Relaxed structures from a DFT study of these cases:
- the etch step (*Si)(*SiH)2SiH + Cl2(g) → (*Si)(*SiH)2SiCl + HCl(g) (Cl2 replacing H) on Si(110), with one H on each top Si atom
- the etch step Cl2(g) → Cl (on a further Si) + Cl (on the site's own Si and its neighbour H), with the surface's Si-H (the named bond) parted (the first reaction of Cl2 near the Si-H end group's bond of (*Si)(*SiH)2SiH) on Si(110), with one H on each top Si atom

They can include metastable forms, forms that only their symmetry keeps from distorting, and reference structures, such as a clean host or a free molecule. Many lattices were held, and may come from another functional. Learned potentials proposed many of the starting structures, and made any amorphous part.

A slab (2 Cl, 24 H and 60 Si atoms), relaxed in r2SCAN+rVV10 with the first 24 atoms held:
86
Lattice="11.531 0 0 0 10.8715 0 0 0 27.5" pbc="T T F"
H 0 0.874 6
H 3.844 0.874 6
H 7.687 0.874 6
H 1.922 3.203 6
H 5.766 3.203 6
H 9.609 3.203 6
H 0 6.309 6
H 3.844 6.309 6
H 7.687 6.309 6
H 1.922 8.639 6
H 5.766 8.639 6
H 9.609 8.639 6
Si 0 0 7.214
Si 3.844 0 7.214
Si 7.687 0 7.214
Si 1.922 4.077 7.214
Si 5.766 4.077 7.214
Si 9.609 4.077 7.214
Si 0 5.436 7.214
Si 3.844 5.436 7.214
Si 7.687 5.436 7.214
Si 1.922 9.513 7.214
Si 5.766 9.513 7.214
Si 9.609 9.513 7.214
Si 0 1.36 9.126
Si 3.843 1.36 9.125
Si 7.688 1.36 9.125
Si 1.922 2.718 9.127
Si 5.765 2.716 9.123
Si 9.609 2.718 9.127
Si 0 6.796 9.126
Si 3.844 6.797 9.126
Si 7.687 6.797 9.126
Si 1.921 8.153 9.126
Si 5.765 8.154 9.127
Si 9.609 8.153 9.126
Si 0 0.001 11.045
Si 3.843 -0.001 11.042
Si 7.688 0 11.042
Si 1.921 4.08 11.044
Si 5.765 4.082 11.035
Si 9.61 4.08 11.044
Si 0 5.437 11.043
Si 3.843 5.439 11.045
Si 7.687 5.439 11.044
Si 1.921 9.513 11.043
Si 5.766 9.514 11.046
Si 9.61 9.513 11.043
Si 5.765 2.713 12.943
Si -0.001 1.361 12.963
Si 3.84 1.361 12.957
Si 7.691 1.361 12.958
Si 1.92 2.721 12.961
Si 9.61 2.722 12.961
Si 0 6.795 12.962
Si 3.845 6.8 12.963
Si 7.686 6.8 12.963
Si 1.92 8.155 12.963
Si 5.765 8.164 12.973
Si 9.61 8.155 12.962
Si 5.765 4.105 14.825
Si 3.839 0.003 14.872
Si 7.692 0.003 14.873
Si 1.918 4.084 14.874
Si 9.612 4.085 14.874
Si 0 5.43 14.873
Si 3.836 5.431 14.873
Si 7.694 5.431 14.873
Si 1.922 9.525 14.87
Si 5.766 9.537 14.883
Si 9.608 9.525 14.869
Si -0.001 10.865 14.871
H 5.763 3.193 16.026
H -0.001 0.863 16.086
H 3.821 0.888 16.074
H 7.71 0.889 16.075
H 1.922 3.212 16.086
H 9.61 3.213 16.086
H 0 6.305 16.085
H 3.86 6.296 16.091
H 7.67 6.296 16.091
H 1.926 8.657 16.086
H 5.765 8.656 16.09
H 9.605 8.655 16.084
Cl 5.786 2.596 18.072
Cl 5.805 1.928 19.983

A slab (2 Cl, 24 H and 60 Si atoms), relaxed in r2SCAN+rVV10 with the first 24 atoms held:
86
Lattice="11.531 0 0 0 10.8715 0 0 0 27.5" pbc="T T F"
H 0 0.874 6
H 3.844 0.874 6
H 7.687 0.874 6
H 1.922 3.203 6
H 5.766 3.203 6
H 9.609 3.203 6
H 0 6.309 6
H 3.844 6.309 6
H 7.687 6.309 6
H 1.922 8.639 6
H 5.766 8.639 6
H 9.609 8.639 6
Si 0 0 7.214
Si 3.844 0 7.214
Si 7.687 0 7.214
Si 1.922 4.077 7.214
Si 5.766 4.077 7.214
Si 9.609 4.077 7.214
Si 0 5.436 7.214
Si 3.844 5.436 7.214
Si 7.687 5.436 7.214
Si 1.922 9.513 7.214
Si 5.766 9.513 7.214
Si 9.609 9.513 7.214
Si 0 1.368 9.127
Si 3.841 1.36 9.124
Si 7.69 1.36 9.124
Si 1.926 2.724 9.129
Si 5.766 2.712 9.125
Si 9.605 2.724 9.129
Si 0 6.79 9.126
Si 3.848 6.794 9.125
Si 7.683 6.794 9.125
Si 1.921 8.148 9.124
Si 9.61 8.148 9.124
Si 5.766 8.156 9.127
Si 0 0.003 11.039
Si 5.765 4.091 11.041
Si 0 5.424 11.042
Si 1.92 9.515 11.034
Si 9.611 9.515 11.034
Si 3.855 10.853 11.021
Si 7.676 10.853 11.021
Si 1.933 4.082 11.052
Si 9.598 4.082 11.052
Si 3.85 5.459 11.063
Si 7.681 5.459 11.063
Si 5.765 9.485 11.06
Si 5.765 2.627 12.92
Si 0 6.795 12.944
Si 3.921 6.902 12.928
Si 7.61 6.903 12.928
Si 1.922 8.151 12.947
Si 9.609 8.151 12.948
Si 0 1.349 12.968
Si 3.827 1.295 12.966
Si 7.704 1.295 12.966
Si 1.931 2.698 12.956
Si 9.6 2.698 12.956
Si 5.765 8.382 13.135
Si 5.764 4.253 14.58
Si 3.804 5.485 14.814
Si 7.726 5.484 14.814
Si 3.796 0.004 14.935
Si 7.735 0.005 14.935
Si 1.92 4.085 14.851
Si 9.61 4.085 14.85
Si -0.001 5.433 14.853
Si 1.914 9.494 14.864
Si 9.617 9.494 14.864
Si 0 10.842 14.869
Si 5.766 9.717 15.468
H 3.523 1.011 16.006
H 8.007 1.012 16.006
H 5.767 8.316 15.962
H 0.001 0.841 16.084
H 1.964 3.263 16.096
H 9.567 3.263 16.096
H -0.001 6.288 16.079
H 3.936 6.261 16.084
H 7.594 6.259 16.085
H 1.896 8.61 16.069
H 9.635 8.61 16.069
Cl 5.76 3.04 16.835
H 5.791 4.18 17.438
Cl 5.766 10.49 17.597

A slab (2 Cl, 24 H and 60 Si atoms), relaxed in r2SCAN+rVV10 with the first 24 atoms held:
86
Lattice="11.531 0 0 0 10.8715 0 0 0 27.5" pbc="T T F"
H 0 0.874 6
H 3.844 0.874 6
H 7.687 0.874 6
H 1.922 3.203 6
H 5.766 3.203 6
H 9.609 3.203 6
H 0 6.309 6
H 3.844 6.309 6
H 7.687 6.309 6
H 1.922 8.639 6
H 5.766 8.639 6
H 9.609 8.639 6
Si 0 0 7.214
Si 3.844 0 7.214
Si 7.687 0 7.214
Si 1.922 4.077 7.214
Si 5.766 4.077 7.214
Si 9.609 4.077 7.214
Si 0 5.436 7.214
Si 3.844 5.436 7.214
Si 7.687 5.436 7.214
Si 1.922 9.513 7.214
Si 5.766 9.513 7.214
Si 9.609 9.513 7.214
Si 0 1.359 9.126
Si 3.843 1.359 9.126
Si 7.689 1.359 9.126
Si 1.921 2.718 9.127
Si 5.766 2.715 9.12
Si 9.61 2.718 9.127
Si 0 6.795 9.126
Si 3.843 6.797 9.125
Si 7.688 6.797 9.125
Si 1.921 8.153 9.126
Si 5.766 8.153 9.126
Si 9.61 8.153 9.126
Si 0 0 11.044
Si 1.921 4.079 11.044
Si 5.765 4.083 11.029
Si 9.61 4.079 11.044
Si 0 5.438 11.045
Si 3.842 5.438 11.043
Si 7.689 5.438 11.043
Si 1.92 9.512 11.044
Si 5.766 9.511 11.045
Si 9.611 9.511 11.044
Si 3.843 10.868 11.042
Si 7.689 10.868 11.042
Si 5.765 2.707 12.932
Si 0 1.361 12.961
Si 3.84 1.357 12.959
Si 7.691 1.357 12.959
Si 1.922 2.72 12.961
Si 9.609 2.72 12.961
Si 0 6.795 12.966
Si 3.844 6.795 12.963
Si 7.687 6.795 12.963
Si 1.922 8.155 12.964
Si 5.766 8.154 12.966
Si 9.61 8.155 12.965
Si 5.766 4.097 14.819
Si 1.921 4.082 14.875
Si 9.61 4.082 14.875
Si 0 5.425 14.874
Si 3.84 5.426 14.874
Si 7.691 5.426 14.874
Si 1.923 9.526 14.871
Si 5.765 9.524 14.873
Si 9.608 9.526 14.872
Si 0 10.866 14.87
Si 3.845 10.868 14.874
Si 7.685 10.868 14.874
H 5.765 3.145 15.993
H 0 0.867 16.083
H 3.848 0.872 16.086
H 7.681 0.872 16.086
H 1.925 3.209 16.087
H 9.606 3.21 16.088
H 0 6.297 16.087
H 3.864 6.289 16.092
H 7.666 6.29 16.092
H 1.923 8.654 16.085
H 5.765 8.654 16.088
H 9.608 8.655 16.086
Cl 5.769 3.833 18.062
Cl 5.768 4.301 20.033

A slab (2 Cl, 24 H and 60 Si atoms), relaxed in r2SCAN+rVV10 with the first 24 atoms held:
86
Lattice="11.531 0 0 0 10.8715 0 0 0 27.5" pbc="T T F"
H 0 0.874 6
H 3.844 0.874 6
H 7.687 0.874 6
H 1.922 3.203 6
H 5.766 3.203 6
H 9.609 3.203 6
H 0 6.309 6
H 3.844 6.309 6
H 7.687 6.309 6
H 1.922 8.639 6
H 5.766 8.639 6
H 9.609 8.639 6
Si 0 0 7.214
Si 3.844 0 7.214
Si 7.687 0 7.214
Si 1.922 4.077 7.214
Si 5.766 4.077 7.214
Si 9.609 4.077 7.214
Si 0 5.436 7.214
Si 3.844 5.436 7.214
Si 7.687 5.436 7.214
Si 1.922 9.513 7.214
Si 5.766 9.513 7.214
Si 9.609 9.513 7.214
Si 0 1.36 9.125
Si 3.843 1.36 9.126
Si 7.687 1.36 9.126
Si 1.921 2.717 9.127
Si 5.765 2.717 9.123
Si 9.609 2.717 9.126
Si 0 6.796 9.126
Si 3.843 6.796 9.125
Si 7.687 6.797 9.125
Si 1.921 8.154 9.126
Si 5.765 8.154 9.125
Si 9.61 8.153 9.126
Si -0.001 0 11.043
Si 3.844 0 11.043
Si 7.687 0 11.043
Si 1.922 4.078 11.043
Si 5.765 4.078 11.038
Si 9.608 4.078 11.042
Si 0 5.436 11.043
Si 3.844 5.436 11.041
Si 7.686 5.436 11.04
Si 1.921 9.514 11.043
Si 5.766 9.513 11.044
Si 9.609 9.513 11.044
Si 0 1.362 12.959
Si 3.846 1.361 12.96
Si 7.685 1.361 12.961
Si 1.922 2.718 12.961
Si 5.765 2.723 12.957
Si 9.608 2.719 12.96
Si -0.001 6.795 12.961
Si 3.844 6.796 12.959
Si 7.686 6.791 12.959
Si 1.921 8.153 12.959
Si 5.766 8.153 12.962
Si 9.607 8.152 12.961
Si 1.921 4.087 14.869
Si 5.764 4.085 14.869
Si 9.609 4.085 14.87
Si -0.001 5.427 14.869
Si 3.843 5.427 14.867
Si 7.687 5.426 14.872
Si 1.921 9.524 14.865
Si 5.766 9.521 14.87
Si 9.609 9.522 14.868
Si 3.844 10.863 14.868
Si 7.687 10.864 14.869
Si 11.53 10.864 14.865
H 3.842 0.861 16.084
H 7.686 0.865 16.084
H 11.53 0.863 16.081
H 1.927 3.218 16.086
H 5.758 3.186 16.061
H 9.611 3.211 16.083
H -0.001 6.3 16.082
H 3.836 6.307 16.077
H 7.695 6.316 16.072
H 5.765 8.648 16.085
H 1.917 8.654 16.081
H 9.613 8.655 16.085
Cl 5.758 5.357 18.364
Cl 7.374 4.218 18.573
